Relaxed structures from a DFT study of an adlayer of MeCp on Pt(111)

They can include metastable forms and reference structures, such as a clean host or a free molecule. Learned potentials proposed many of the starting structures, and made any amorphous part.

A slab (C6H7Pt76), relaxed in rev-vdW-DF2 with the first 38 atoms held:
89
Lattice="12.1874 0 0 -6.0937 10.5546 0 0 0 27.5" pbc="T T F"
Pt 0 0 6
Pt 4.811 0.555 6
Pt 9.622 1.111 6
Pt 2.245 1.667 6
Pt 7.056 2.222 6
Pt -0.321 2.777 6
Pt 4.49 3.333 6
Pt 9.301 3.889 6
Pt 1.924 4.444 6
Pt 6.735 5 6
Pt -0.641 5.555 6
Pt 4.169 6.111 6
Pt -3.207 6.666 6
Pt 1.604 7.222 6
Pt 6.414 7.777 6
Pt -0.962 8.333 6
Pt 3.849 8.888 6
Pt -3.528 9.444 6
Pt 1.283 9.999 6
Pt 3.207 0.37 8.283
Pt 8.018 0.926 8.283
Pt 0.641 1.481 8.283
Pt 5.452 2.037 8.283
Pt 10.263 2.592 8.283
Pt 2.886 3.148 8.283
Pt 7.697 3.703 8.283
Pt 0.321 4.259 8.283
Pt 5.132 4.814 8.283
Pt -2.245 5.37 8.283
Pt 2.566 5.925 8.283
Pt 7.377 6.481 8.283
Pt 0 7.036 8.283
Pt 4.811 7.592 8.283
Pt -2.566 8.147 8.283
Pt 2.245 8.703 8.283
Pt -5.132 9.258 8.283
Pt -0.321 9.814 8.283
Pt 4.49 10.369 8.283
Pt 1.604 0.186 10.53
Pt 3.858 1.848 10.536
Pt 1.284 2.958 10.52
Pt 3.542 4.625 10.529
Pt 0.968 5.731 10.531
Pt 5.787 6.289 10.525
Pt -1.6 6.846 10.537
Pt 3.216 7.41 10.531
Pt -4.164 7.955 10.532
Pt 0.654 8.516 10.526
Pt 5.457 9.071 10.537
Pt -1.915 9.627 10.534
Pt 6.432 0.752 10.561
Pt 11.199 1.291 10.591
Pt 8.669 2.405 10.58
Pt 6.114 3.499 10.563
Pt -1.309 4.066 10.588
Pt 8.361 5.155 10.591
Pt 2.905 10.212 10.591
Pt 4.81 0.549 12.829
Pt 2.282 1.662 12.834
Pt -0.213 2.79 12.796
Pt 4.488 3.344 12.832
Pt 1.957 4.453 12.832
Pt 6.7 5.048 12.811
Pt -0.592 5.591 12.822
Pt 4.179 6.109 12.832
Pt -3.193 6.713 12.835
Pt 1.634 7.215 12.83
Pt 6.435 7.787 12.839
Pt -0.954 8.334 12.832
Pt 3.877 8.848 12.835
Pt -3.507 9.452 12.832
Pt 1.262 9.944 12.807
Pt -6.038 10.529 12.826
Pt 7.031 2.215 12.921
Pt 9.667 1.071 13.001
Pt 9.328 3.94 12.997
C 7.669 2.292 14.932
C 8.721 1.223 14.979
C 10.026 1.822 15.022
C 9.853 3.294 15.021
C 8.446 3.575 14.977
H 8.492 0.228 15.363
H 10.916 1.345 15.434
H -1.578 3.965 15.43
H 7.993 4.491 15.36
H 5.982 1.199 15.745
H 5.775 2.967 15.742
C 6.503 2.156 15.892
H 6.869 2.201 16.934

A slab (C6H7Pt76), relaxed in rev-vdW-DF2 with the first 38 atoms held:
89
Lattice="12.1874 0 0 -6.0937 10.5546 0 0 0 27.5" pbc="T T F"
Pt 0 0 6
Pt 4.811 0.555 6
Pt 9.622 1.111 6
Pt 2.245 1.667 6
Pt 7.056 2.222 6
Pt -0.321 2.777 6
Pt 4.49 3.333 6
Pt 9.301 3.889 6
Pt 1.924 4.444 6
Pt 6.735 5 6
Pt -0.641 5.555 6
Pt 4.169 6.111 6
Pt -3.207 6.666 6
Pt 1.604 7.222 6
Pt 6.414 7.777 6
Pt -0.962 8.333 6
Pt 3.849 8.888 6
Pt -3.528 9.444 6
Pt 1.283 9.999 6
Pt 3.207 0.37 8.283
Pt 8.018 0.926 8.283
Pt 0.641 1.481 8.283
Pt 5.452 2.037 8.283
Pt 10.263 2.592 8.283
Pt 2.886 3.148 8.283
Pt 7.697 3.703 8.283
Pt 0.321 4.259 8.283
Pt 5.132 4.814 8.283
Pt -2.245 5.37 8.283
Pt 2.566 5.925 8.283
Pt 7.377 6.481 8.283
Pt 0 7.036 8.283
Pt 4.811 7.592 8.283
Pt -2.566 8.147 8.283
Pt 2.245 8.703 8.283
Pt -5.132 9.258 8.283
Pt -0.321 9.814 8.283
Pt 4.49 10.369 8.283
Pt 1.613 0.18 10.521
Pt 6.419 0.738 10.535
Pt 11.233 1.295 10.535
Pt 8.657 2.408 10.532
Pt -1.276 4.069 10.538
Pt 8.339 5.179 10.52
Pt -1.589 6.844 10.531
Pt -4.164 7.95 10.529
Pt 0.653 8.511 10.525
Pt 5.454 9.067 10.535
Pt -1.917 9.632 10.53
Pt 2.89 10.177 10.531
Pt 3.869 1.883 10.597
Pt 1.298 2.975 10.56
Pt 6.066 3.513 10.592
Pt 3.536 4.625 10.586
Pt 0.982 5.718 10.565
Pt 5.747 6.287 10.585
Pt 3.226 7.376 10.587
Pt 4.839 0.51 12.831
Pt 9.636 1.117 12.832
Pt 2.218 1.607 12.792
Pt 7.103 2.196 12.829
Pt -0.327 2.769 12.835
Pt 9.334 3.881 12.835
Pt 6.84 5.006 12.795
Pt -0.644 5.561 12.837
Pt -3.177 6.671 12.831
Pt 1.565 7.266 12.808
Pt 6.463 7.811 12.818
Pt -0.956 8.326 12.832
Pt 3.858 8.933 12.832
Pt -3.5 9.434 12.827
Pt 1.3 10.006 12.84
Pt -6.093 10.552 12.83
Pt 1.902 4.425 12.928
Pt 4.526 3.286 13.035
Pt 4.197 6.164 12.985
C 2.582 4.526 14.919
C 4.923 4.092 15.032
C 4.731 5.561 15.01
C 3.319 5.82 14.978
C 3.629 3.458 15.059
H 2.852 6.736 15.341
H 2.414 1.704 15.429
H 5.824 3.639 15.449
H 5.481 6.246 15.408
H 1.683 4.425 15.541
H 4.16 1.461 15.701
C 3.338 2.183 15.793
H 3.194 2.422 16.863

A slab (C6H7Pt76), relaxed in rev-vdW-DF2 with the first 38 atoms held:
89
Lattice="12.1874 0 0 -6.0937 10.5546 0 0 0 27.5" pbc="T T F"
Pt 0 0 6
Pt 4.811 0.555 6
Pt 9.622 1.111 6
Pt 2.245 1.667 6
Pt 7.056 2.222 6
Pt -0.321 2.777 6
Pt 4.49 3.333 6
Pt 9.301 3.889 6
Pt 1.924 4.444 6
Pt 6.735 5 6
Pt -0.641 5.555 6
Pt 4.169 6.111 6
Pt -3.207 6.666 6
Pt 1.604 7.222 6
Pt 6.414 7.777 6
Pt -0.962 8.333 6
Pt 3.849 8.888 6
Pt -3.528 9.444 6
Pt 1.283 9.999 6
Pt 3.207 0.37 8.283
Pt 8.018 0.926 8.283
Pt 0.641 1.481 8.283
Pt 5.452 2.037 8.283
Pt 10.263 2.592 8.283
Pt 2.886 3.148 8.283
Pt 7.697 3.703 8.283
Pt 0.321 4.259 8.283
Pt 5.132 4.814 8.283
Pt -2.245 5.37 8.283
Pt 2.566 5.925 8.283
Pt 7.377 6.481 8.283
Pt 0 7.036 8.283
Pt 4.811 7.592 8.283
Pt -2.566 8.147 8.283
Pt 2.245 8.703 8.283
Pt -5.132 9.258 8.283
Pt -0.321 9.814 8.283
Pt 4.49 10.369 8.283
Pt 1.607 0.181 10.519
Pt 6.412 0.735 10.533
Pt 11.23 1.292 10.533
Pt 8.65 2.403 10.533
Pt -1.281 4.064 10.538
Pt 8.335 5.171 10.525
Pt -1.594 6.835 10.53
Pt -4.171 7.947 10.53
Pt 0.64 8.504 10.526
Pt 5.448 9.064 10.538
Pt -1.927 9.622 10.529
Pt 2.882 10.175 10.532
Pt 3.862 1.879 10.595
Pt 1.299 2.984 10.59
Pt 6.06 3.511 10.595
Pt 3.528 4.621 10.584
Pt 0.986 5.705 10.593
Pt 5.756 6.285 10.557
Pt 3.213 7.386 10.555
Pt 4.824 0.493 12.815
Pt 9.616 1.098 12.83
Pt 2.207 1.569 12.797
Pt 7.083 2.192 12.836
Pt -0.362 2.747 12.829
Pt 9.306 3.871 12.838
Pt 6.798 5.006 12.805
Pt -0.676 5.554 12.837
Pt -3.202 6.661 12.83
Pt 1.572 7.273 12.806
Pt 6.433 7.78 12.829
Pt -0.973 8.31 12.834
Pt 3.843 8.905 12.831
Pt -3.528 9.414 12.829
Pt 1.283 9.999 12.836
Pt 6.076 10.534 12.831
Pt 4.186 6.15 12.893
Pt 4.514 3.278 13.033
Pt 1.881 4.417 13.012
C 3.925 5.563 14.891
C 2.355 3.772 15.046
C 4.656 4.269 14.993
C 2.482 5.201 14.982
C 3.722 3.177 15.097
H 1.73 5.903 15.346
H 5.679 4.218 15.373
H 3.316 1.095 15.53
H 1.497 3.247 15.468
H 4.284 6.403 15.498
H 5.019 1.576 15.743
C 3.979 1.909 15.859
H 3.787 2.094 16.931

A slab (C6H7Pt76), relaxed in rev-vdW-DF2 with the first 38 atoms held:
89
Lattice="12.1874 0 0 -6.0937 10.5546 0 0 0 27.5" pbc="T T F"
Pt 0 0 6
Pt 4.811 0.555 6
Pt 9.622 1.111 6
Pt 2.245 1.667 6
Pt 7.056 2.222 6
Pt -0.321 2.777 6
Pt 4.49 3.333 6
Pt 9.301 3.889 6
Pt 1.924 4.444 6
Pt 6.735 5 6
Pt -0.641 5.555 6
Pt 4.169 6.111 6
Pt -3.207 6.666 6
Pt 1.604 7.222 6
Pt 6.414 7.777 6
Pt -0.962 8.333 6
Pt 3.849 8.888 6
Pt -3.528 9.444 6
Pt 1.283 9.999 6
Pt 3.207 0.37 8.283
Pt 8.018 0.926 8.283
Pt 0.641 1.481 8.283
Pt 5.452 2.037 8.283
Pt 10.263 2.592 8.283
Pt 2.886 3.148 8.283
Pt 7.697 3.703 8.283
Pt 0.321 4.259 8.283
Pt 5.132 4.814 8.283
Pt -2.245 5.37 8.283
Pt 2.566 5.925 8.283
Pt 7.377 6.481 8.283
Pt 0 7.036 8.283
Pt 4.811 7.592 8.283
Pt -2.566 8.147 8.283
Pt 2.245 8.703 8.283
Pt -5.132 9.258 8.283
Pt -0.321 9.814 8.283
Pt 4.49 10.369 8.283
Pt 1.612 0.182 10.537
Pt 11.225 1.292 10.521
Pt 1.295 2.958 10.531
Pt -1.28 4.064 10.532
Pt 3.538 4.626 10.52
Pt 8.342 5.181 10.536
Pt 0.967 5.744 10.53
Pt 5.778 6.288 10.53
Pt -1.594 6.851 10.525
Pt 3.21 7.406 10.535
Pt -4.161 7.962 10.536
Pt 5.452 9.075 10.529
Pt 6.423 0.74 10.586
Pt 3.867 1.831 10.563
Pt 8.633 2.4 10.59
Pt 6.119 3.485 10.598
Pt 0.656 8.545 10.587
Pt -1.908 9.643 10.562
Pt 2.859 10.181 10.587
Pt 9.724 1.129 12.795
Pt 2.238 1.679 12.838
Pt -0.293 2.789 12.832
Pt 4.447 3.385 12.796
Pt 9.34 3.925 12.825
Pt 1.927 4.446 12.83
Pt 6.748 5.053 12.832
Pt -0.618 5.55 12.829
Pt 4.187 6.122 12.836
Pt -3.203 6.67 12.833
Pt 1.628 7.183 12.832
Pt 6.432 7.789 12.831
Pt -0.988 8.28 12.805
Pt 3.904 8.864 12.823
Pt -3.531 9.442 12.833
Pt -6.06 10.554 12.834
Pt 4.786 0.56 12.927
Pt 7.072 2.279 13.031
Pt 1.328 9.957 12.989
C 5.469 0.619 14.919
C 7.801 0.118 15.011
C 7.641 1.591 15.032
C 0.396 10.089 14.98
C 6.235 1.903 15.059
H 0.156 9.089 15.345
H 8.411 2.244 15.448
H 4.643 3.326 15.421
H 2.597 10.184 15.41
H 4.571 0.506 15.54
H 6.283 3.968 15.706
C 5.651 3.074 15.791
H 5.559 2.805 16.859

A slab (C6H7Pt76), relaxed in rev-vdW-DF2 with the first 38 atoms held:
89
Lattice="12.1874 0 0 -6.0937 10.5546 0 0 0 27.5" pbc="T T F"
Pt 0 0 6
Pt 4.811 0.555 6
Pt 9.622 1.111 6
Pt 2.245 1.667 6
Pt 7.056 2.222 6
Pt -0.321 2.777 6
Pt 4.49 3.333 6
Pt 9.301 3.889 6
Pt 1.924 4.444 6
Pt 6.735 5 6
Pt -0.641 5.555 6
Pt 4.169 6.111 6
Pt -3.207 6.666 6
Pt 1.604 7.222 6
Pt 6.414 7.777 6
Pt -0.962 8.333 6
Pt 3.849 8.888 6
Pt -3.528 9.444 6
Pt 1.283 9.999 6
Pt 3.207 0.37 8.283
Pt 8.018 0.926 8.283
Pt 0.641 1.481 8.283
Pt 5.452 2.037 8.283
Pt 10.263 2.592 8.283
Pt 2.886 3.148 8.283
Pt 7.697 3.703 8.283
Pt 0.321 4.259 8.283
Pt 5.132 4.814 8.283
Pt -2.245 5.37 8.283
Pt 2.566 5.925 8.283
Pt 7.377 6.481 8.283
Pt 0 7.036 8.283
Pt 4.811 7.592 8.283
Pt -2.566 8.147 8.283
Pt 2.245 8.703 8.283
Pt -5.132 9.258 8.283
Pt -0.321 9.814 8.283
Pt 4.49 10.369 8.283
Pt 1.61 0.178 10.539
Pt 6.409 0.741 10.529
Pt 3.827 1.863 10.535
Pt 8.668 2.411 10.535
Pt 6.093 3.52 10.533
Pt 3.525 4.639 10.522
Pt 5.791 6.304 10.533
Pt 3.232 7.416 10.523
Pt 0.654 8.522 10.531
Pt 5.491 9.077 10.538
Pt -1.929 9.632 10.522
Pt 2.908 10.191 10.524
Pt 11.247 1.325 10.577
Pt 1.246 2.972 10.591
Pt -1.274 4.094 10.581
Pt 8.352 5.185 10.554
Pt 0.948 5.753 10.578
Pt -1.591 6.831 10.608
Pt -4.116 7.916 10.608
Pt 0.027 0.017 12.842
Pt 4.803 0.586 12.828
Pt 9.625 1.088 12.816
Pt 2.236 1.685 12.838
Pt 7.015 2.209 12.822
Pt 4.493 3.343 12.828
Pt 9.213 3.837 12.823
Pt 2.012 4.461 12.81
Pt 6.707 5.011 12.821
Pt 4.215 6.142 12.833
Pt 1.719 7.299 12.823
Pt 6.453 7.786 12.849
Pt -0.945 8.436 12.786
Pt 3.902 8.918 12.828
Pt -3.516 9.455 12.843
Pt 1.308 10.03 12.826
Pt -0.394 2.845 13.015
Pt -0.475 5.71 12.986
Pt -3.17 6.585 13.056
C 9.667 4.144 14.819
C -1.086 3.67 14.893
C -2.541 5.65 14.925
C -0.286 4.9 15.026
C -1.127 6.062 15.093
H 8.925 3.59 15.407
H 0.746 4.895 15.382
H -1.296 8.198 15.413
H -0.861 2.823 15.556
H -3.29 6.1 15.593
H 0.342 7.535 15.686
C -0.732 7.33 15.789
H -0.964 7.22 16.864

A slab (C12H14Pt76), relaxed in rev-vdW-DF2 with the first 38 atoms held:
102
Lattice="12.1874 0 0 -6.0937 10.5546 0 0 0 27.5" pbc="T T F"
Pt 0 0 6
Pt 4.811 0.555 6
Pt 9.622 1.111 6
Pt 2.245 1.667 6
Pt 7.056 2.222 6
Pt -0.321 2.777 6
Pt 4.49 3.333 6
Pt 9.301 3.889 6
Pt 1.924 4.444 6
Pt 6.735 5 6
Pt -0.641 5.555 6
Pt 4.169 6.111 6
Pt -3.207 6.666 6
Pt 1.604 7.222 6
Pt 6.414 7.777 6
Pt -0.962 8.333 6
Pt 3.849 8.888 6
Pt -3.528 9.444 6
Pt 1.283 9.999 6
Pt 3.207 0.37 8.283
Pt 8.018 0.926 8.283
Pt 0.641 1.481 8.283
Pt 5.452 2.037 8.283
Pt 10.263 2.592 8.283
Pt 2.886 3.148 8.283
Pt 7.697 3.703 8.283
Pt 0.321 4.259 8.283
Pt 5.132 4.814 8.283
Pt -2.245 5.37 8.283
Pt 2.566 5.925 8.283
Pt 7.377 6.481 8.283
Pt 0 7.036 8.283
Pt 4.811 7.592 8.283
Pt -2.566 8.147 8.283
Pt 2.245 8.703 8.283
Pt -5.132 9.258 8.283
Pt -0.321 9.814 8.283
Pt 4.49 10.369 8.283
Pt 6.394 0.725 10.536
Pt 11.23 1.302 10.517
Pt 3.856 1.814 10.54
Pt 8.654 2.411 10.513
Pt 1.288 2.961 10.51
Pt 6.09 3.515 10.524
Pt -1.275 4.095 10.526
Pt 3.531 4.635 10.53
Pt 8.342 5.202 10.513
Pt 5.772 6.306 10.548
Pt 2.895 10.17 10.546
Pt 1.621 0.146 10.569
Pt 0.978 5.772 10.573
Pt -1.603 6.884 10.591
Pt 3.207 7.425 10.575
Pt -4.218 7.986 10.649
Pt 0.624 8.484 10.638
Pt 5.432 9.064 10.601
Pt -1.934 9.597 10.575
Pt 0.004 0.103 12.802
Pt 9.62 1.222 12.822
Pt 2.227 1.709 12.79
Pt 7.072 2.243 12.827
Pt -0.326 2.813 12.83
Pt 4.494 3.278 12.802
Pt 9.304 3.904 12.823
Pt 1.911 4.411 12.817
Pt 6.747 4.948 12.812
Pt -0.62 5.523 12.835
Pt 4.187 5.979 12.84
Pt -3.243 6.589 12.808
Pt 1.293 10.079 12.772
Pt 4.812 0.563 12.901
Pt 1.738 7.171 13.022
Pt 6.296 7.689 13.028
Pt -0.902 8.286 13.014
Pt 3.85 9.073 12.951
Pt -3.616 9.406 13.01
C 4.107 6.503 14.856
C 2.787 7.267 14.897
C 5.239 7.52 14.903
C -1.536 10.539 14.917
C -1.775 8.146 15.028
C -3.131 8.742 15.026
C 3.163 8.692 15.006
C 4.585 8.837 15.012
C -0.823 9.218 14.977
C -2.99 10.17 14.97
H 2.364 0.322 15.351
H -1.58 7.154 15.439
H 0.187 9.153 15.386
H 2.482 9.471 15.352
H 5.103 9.735 15.354
H -3.984 8.216 15.456
H 3.401 4.609 15.639
H 5.174 4.788 15.647
H 2.028 6.877 15.591
H 6.06 7.285 15.596
H 6.088 1.294 15.72
H 4.451 1.987 15.736
C 4.224 5.322 15.797
C 5.025 1.06 15.879
H 4.183 5.678 16.844
H 4.888 0.719 16.922

A slab (C12H14Pt76), relaxed in rev-vdW-DF2 with the first 38 atoms held:
102
Lattice="12.1874 0 0 -6.0937 10.5546 0 0 0 27.5" pbc="T T F"
Pt 0 0 6
Pt 4.811 0.555 6
Pt 9.622 1.111 6
Pt 2.245 1.667 6
Pt 7.056 2.222 6
Pt -0.321 2.777 6
Pt 4.49 3.333 6
Pt 9.301 3.889 6
Pt 1.924 4.444 6
Pt 6.735 5 6
Pt -0.641 5.555 6
Pt 4.169 6.111 6
Pt -3.207 6.666 6
Pt 1.604 7.222 6
Pt 6.414 7.777 6
Pt -0.962 8.333 6
Pt 3.849 8.888 6
Pt -3.528 9.444 6
Pt 1.283 9.999 6
Pt 3.207 0.37 8.283
Pt 8.018 0.926 8.283
Pt 0.641 1.481 8.283
Pt 5.452 2.037 8.283
Pt 10.263 2.592 8.283
Pt 2.886 3.148 8.283
Pt 7.697 3.703 8.283
Pt 0.321 4.259 8.283
Pt 5.132 4.814 8.283
Pt -2.245 5.37 8.283
Pt 2.566 5.925 8.283
Pt 7.377 6.481 8.283
Pt 0 7.036 8.283
Pt 4.811 7.592 8.283
Pt -2.566 8.147 8.283
Pt 2.245 8.703 8.283
Pt -5.132 9.258 8.283
Pt -0.321 9.814 8.283
Pt 4.49 10.369 8.283
Pt 1.611 0.184 10.52
Pt 11.213 1.28 10.511
Pt 1.288 2.947 10.514
Pt -1.304 4.065 10.524
Pt 3.537 4.624 10.525
Pt 0.955 5.732 10.519
Pt -1.607 6.854 10.5
Pt 6.45 0.737 10.583
Pt 3.892 1.821 10.57
Pt 8.648 2.386 10.556
Pt 6.12 3.524 10.591
Pt 8.296 5.175 10.582
Pt 5.772 6.303 10.573
Pt 3.214 7.395 10.555
Pt -4.183 7.963 10.55
Pt 0.675 8.544 10.575
Pt 5.447 9.051 10.589
Pt -1.877 9.661 10.565
Pt 2.896 10.128 10.659
Pt 0.028 0.066 12.8
Pt 9.692 1.118 12.814
Pt 2.234 1.685 12.831
Pt -0.321 2.778 12.822
Pt 4.446 3.341 12.789
Pt 9.316 3.89 12.832
Pt 1.868 4.401 12.815
Pt -0.651 5.52 12.822
Pt 4.077 6.042 12.848
Pt -3.144 6.637 12.793
Pt 1.573 7.151 12.813
Pt -0.956 8.255 12.782
Pt -3.467 9.481 12.776
Pt 7.093 2.275 12.905
Pt 6.554 7.885 12.938
Pt 4.814 0.557 13.026
Pt 6.651 5.066 13.017
Pt 3.897 8.762 13.042
Pt 1.347 9.945 13.028
C 6.864 1.666 14.899
C 5.982 5.888 14.897
C 4.525 6.34 14.861
C 4.508 7.864 14.909
C 7.581 0.359 14.99
C 5.419 1.318 14.999
C 6.776 7.127 15.003
C 5.922 8.272 15.011
C 0.527 9.849 15.054
C -0.838 10.445 15.095
H 7.817 7.136 15.331
H 6.231 9.265 15.343
H 8.605 0.295 15.36
H 4.678 2.028 15.373
H 7.239 2.491 15.519
H -2.076 8.725 15.51
H 0.719 8.859 15.472
H 3.598 4.541 15.642
H 6.219 5.067 15.589
H 3.787 8.317 15.607
H 2.543 5.969 15.663
H -2.902 10.295 15.709
C 3.58 5.629 15.806
C -1.949 9.766 15.844
H 3.877 5.832 16.853
H -1.699 9.755 16.921

A slab (C12H14Pt76), relaxed in rev-vdW-DF2 with the first 38 atoms held:
102
Lattice="12.1874 0 0 -6.0937 10.5546 0 0 0 27.5" pbc="T T F"
Pt 0 0 6
Pt 4.811 0.555 6
Pt 9.622 1.111 6
Pt 2.245 1.667 6
Pt 7.056 2.222 6
Pt -0.321 2.777 6
Pt 4.49 3.333 6
Pt 9.301 3.889 6
Pt 1.924 4.444 6
Pt 6.735 5 6
Pt -0.641 5.555 6
Pt 4.169 6.111 6
Pt -3.207 6.666 6
Pt 1.604 7.222 6
Pt 6.414 7.777 6
Pt -0.962 8.333 6
Pt 3.849 8.888 6
Pt -3.528 9.444 6
Pt 1.283 9.999 6
Pt 3.207 0.37 8.283
Pt 8.018 0.926 8.283
Pt 0.641 1.481 8.283
Pt 5.452 2.037 8.283
Pt 10.263 2.592 8.283
Pt 2.886 3.148 8.283
Pt 7.697 3.703 8.283
Pt 0.321 4.259 8.283
Pt 5.132 4.814 8.283
Pt -2.245 5.37 8.283
Pt 2.566 5.925 8.283
Pt 7.377 6.481 8.283
Pt 0 7.036 8.283
Pt 4.811 7.592 8.283
Pt -2.566 8.147 8.283
Pt 2.245 8.703 8.283
Pt -5.132 9.258 8.283
Pt -0.321 9.814 8.283
Pt 4.49 10.369 8.283
Pt 8.7 2.429 10.54
Pt 6.109 3.518 10.523
Pt 3.517 4.62 10.508
Pt 8.377 5.172 10.542
Pt 5.778 6.288 10.514
Pt 3.19 7.402 10.523
Pt -4.148 7.964 10.524
Pt 5.454 9.074 10.519
Pt 2.891 10.191 10.506
Pt 1.617 0.176 10.556
Pt 6.404 0.747 10.558
Pt 11.259 1.327 10.578
Pt 3.85 1.835 10.588
Pt -1.237 4.075 10.576
Pt 0.942 5.723 10.592
Pt -1.56 6.847 10.624
Pt 0.606 8.516 10.584
Pt -1.917 9.638 10.571
Pt 1.298 2.907 10.657
Pt 9.638 1.077 12.798
Pt 7.153 2.28 12.806
Pt 4.546 3.412 12.798
Pt 2.032 4.449 12.809
Pt 6.748 5.026 12.824
Pt 4.187 6.122 12.824
Pt -3.259 6.673 12.791
Pt 1.646 7.253 12.825
Pt 6.372 7.747 12.811
Pt 3.863 8.874 12.82
Pt 1.368 9.993 12.797
Pt 6.073 10.503 12.821
Pt 4.978 0.691 12.943
Pt 9.323 3.902 12.903
Pt -3.61 9.378 12.852
Pt 2.315 1.542 13.028
Pt -0.235 2.739 13.022
Pt -0.606 5.633 13.012
Pt -1.032 8.435 13.012
C 2.92 0.657 14.903
C -2.257 3.966 14.923
C -1.687 9.249 14.895
C -3.148 9.689 14.86
C 4.33 1.076 15.012
C -1.201 2.901 14.983
C 0.1 3.507 15.033
C -0.076 4.98 15.03
C -1.485 5.251 14.979
C -0.901 10.493 15.005
H 4.631 2.072 15.343
H 0.139 10.51 15.337
H 10.756 1.906 15.369
H 0.677 5.651 15.443
H -1.951 6.159 15.366
H 0.988 3.043 15.462
H 2.194 1.101 15.601
H -1.441 8.434 15.594
H 8.244 2.869 15.724
H 8.027 4.634 15.718
H -4.072 7.889 15.651
H -5.124 9.319 15.676
C -4.087 8.978 15.812
C 8.759 3.829 15.877
H 9.115 3.875 16.923
H -3.784 9.183 16.857

A slab (C12H14Pt76), relaxed in rev-vdW-DF2 with the first 38 atoms held:
102
Lattice="12.1874 0 0 -6.0937 10.5546 0 0 0 27.5" pbc="T T F"
Pt 0 0 6
Pt 4.811 0.555 6
Pt 9.622 1.111 6
Pt 2.245 1.667 6
Pt 7.056 2.222 6
Pt -0.321 2.777 6
Pt 4.49 3.333 6
Pt 9.301 3.889 6
Pt 1.924 4.444 6
Pt 6.735 5 6
Pt -0.641 5.555 6
Pt 4.169 6.111 6
Pt -3.207 6.666 6
Pt 1.604 7.222 6
Pt 6.414 7.777 6
Pt -0.962 8.333 6
Pt 3.849 8.888 6
Pt -3.528 9.444 6
Pt 1.283 9.999 6
Pt 3.207 0.37 8.283
Pt 8.018 0.926 8.283
Pt 0.641 1.481 8.283
Pt 5.452 2.037 8.283
Pt 10.263 2.592 8.283
Pt 2.886 3.148 8.283
Pt 7.697 3.703 8.283
Pt 0.321 4.259 8.283
Pt 5.132 4.814 8.283
Pt -2.245 5.37 8.283
Pt 2.566 5.925 8.283
Pt 7.377 6.481 8.283
Pt 0 7.036 8.283
Pt 4.811 7.592 8.283
Pt -2.566 8.147 8.283
Pt 2.245 8.703 8.283
Pt -5.132 9.258 8.283
Pt -0.321 9.814 8.283
Pt 4.49 10.369 8.283
Pt 6.457 0.761 10.539
Pt 3.867 1.853 10.518
Pt 1.271 2.957 10.502
Pt 6.136 3.504 10.541
Pt 3.533 4.624 10.515
Pt 0.945 5.739 10.522
Pt 5.793 6.293 10.518
Pt 3.21 7.408 10.521
Pt 0.645 8.526 10.506
Pt 1.605 0.166 10.596
Pt 8.708 2.408 10.577
Pt -1.303 4.059 10.591
Pt 8.383 5.181 10.62
Pt -1.639 6.853 10.585
Pt -4.162 7.973 10.568
Pt 5.464 9.067 10.552
Pt -1.94 9.637 10.569
Pt 2.922 10.215 10.578
Pt 11.243 1.241 10.66
Pt 4.915 0.616 12.805
Pt 2.3 1.748 12.776
Pt -0.211 2.784 12.809
Pt 4.504 3.361 12.82
Pt 1.943 4.46 12.822
Pt 6.685 5.009 12.788
Pt -0.597 5.59 12.825
Pt 4.129 6.082 12.82
Pt 1.619 7.211 12.82
Pt 6.332 7.714 12.825
Pt -0.876 8.332 12.802
Pt 3.829 8.839 12.823
Pt 1.304 9.966 12.798
Pt 7.082 2.237 12.902
Pt 9.716 1.073 13.023
Pt 9.34 3.967 13.01
Pt -3.272 6.772 13
Pt -3.354 9.591 12.985
Pt -6.01 10.427 13.045
C 6.803 8.011 14.816
C 7.692 2.298 14.922
C -3.941 7.553 14.889
C -5.419 9.52 14.927
C 8.749 1.235 14.983
C 10.049 1.844 15.034
C 9.869 3.316 15.03
C 8.46 3.585 14.976
C -3.157 8.794 15.031
C -4.008 9.944 15.099
H 8.521 0.24 15.371
H 1.896 1.526 15.41
H -1.566 3.99 15.442
H 7.989 4.491 15.36
H 6.07 7.454 15.413
H -2.122 8.798 15.379
H 10.938 1.382 15.463
H -3.707 6.726 15.575
H 6.024 9.946 15.616
H 3.535 0.883 15.686
H 6.023 1.187 15.731
H 5.782 2.951 15.713
C 2.464 0.663 15.793
C 6.524 2.156 15.878
H 2.235 0.554 16.87
H 6.88 2.213 16.924
